Relaxed crystal structures

CaAl4O7 (C2/c), relaxed in HSE06:
{"group": "C2/c", "cell": {"a": 12.869, "b": 8.881, "c": 5.447, "beta": 106.49}, "sites": [["Ca", "4e", 0, 0.1939, 0.25], ["Al", "8f", 0.1202, 0.4402, 0.7436], ["Al", "8f", 0.1635, 0.086, 0.8047], ["O", "4e", 0, 0.4687, 0.25], ["O", "8f", 0.1157, 0.0532, 0.07], ["O", "8f", 0.1185, 0.2545, 0.6497], ["O", "8f", 0.1928, 0.4442, 0.08]]}

NaP4N7 (C2/c), relaxed in HSE06:
{"group": "C2/c", "cell": {"a": 12.34, "b": 8.536, "c": 5.142, "beta": 102.55}, "sites": [["Na", "4e", 0, 0.205, 0.25], ["P", "8f", 0.1226, 0.4184, 0.7869], ["P", "8f", 0.1736, 0.077, 0.8027], ["N", "4e", 0, 0.5234, 0.25], ["N", "8f", 0.1314, 0.0477, 0.0705], ["N", "8f", 0.1438, 0.249, 0.6921], ["N", "8f", 0.1841, 0.4525, 0.1077]]}

CdAl4O7 (C2/c), relaxed in HSE06:
{"group": "C2/c", "cell": {"a": 12.647, "b": 8.859, "c": 5.414, "beta": 105.44}, "sites": [["Cd", "4e", 0, 0.2093, 0.25], ["Al", "8f", 0.1223, 0.4382, 0.7375], ["Al", "8f", 0.1581, 0.0834, 0.8172], ["O", "4e", 0, 0.471, 0.25], ["O", "8f", 0.1147, 0.0651, 0.0975], ["O", "8f", 0.116, 0.25, 0.6494], ["O", "8f", 0.1961, 0.4471, 0.0701]]}

CaGa4O7 (C2/c), relaxed in HSE06:
{"group": "C2/c", "cell": {"a": 13.139, "b": 9.139, "c": 5.624, "beta": 104.71}, "sites": [["Ca", "4e", 0, 0.2079, 0.25], ["Ga", "8f", 0.1212, 0.4362, 0.7446], ["Ga", "8f", 0.1598, 0.0847, 0.8146], ["O", "4e", 0, 0.4652, 0.25], ["O", "8f", 0.1134, 0.2495, 0.6379], ["O", "8f", 0.1142, 0.0661, 0.0953], ["O", "8f", 0.1934, 0.4406, 0.0787]]}

BaAl4O7 (C2/c), relaxed in HSE06:
{"group": "C2/c", "cell": {"a": 13.224, "b": 9.235, "c": 5.617, "beta": 104.68}, "sites": [["Ba", "4e", 0, 0.1961, 0.25], ["Al", "8f", 0.1235, 0.4353, 0.783], ["Al", "8f", 0.1738, 0.0849, 0.7949], ["O", "4e", 0, 0.4923, 0.25], ["O", "8f", 0.1248, 0.0287, 0.0414], ["O", "8f", 0.133, 0.2579, 0.6975], ["O", "8f", 0.1878, 0.4495, 0.1075]]}
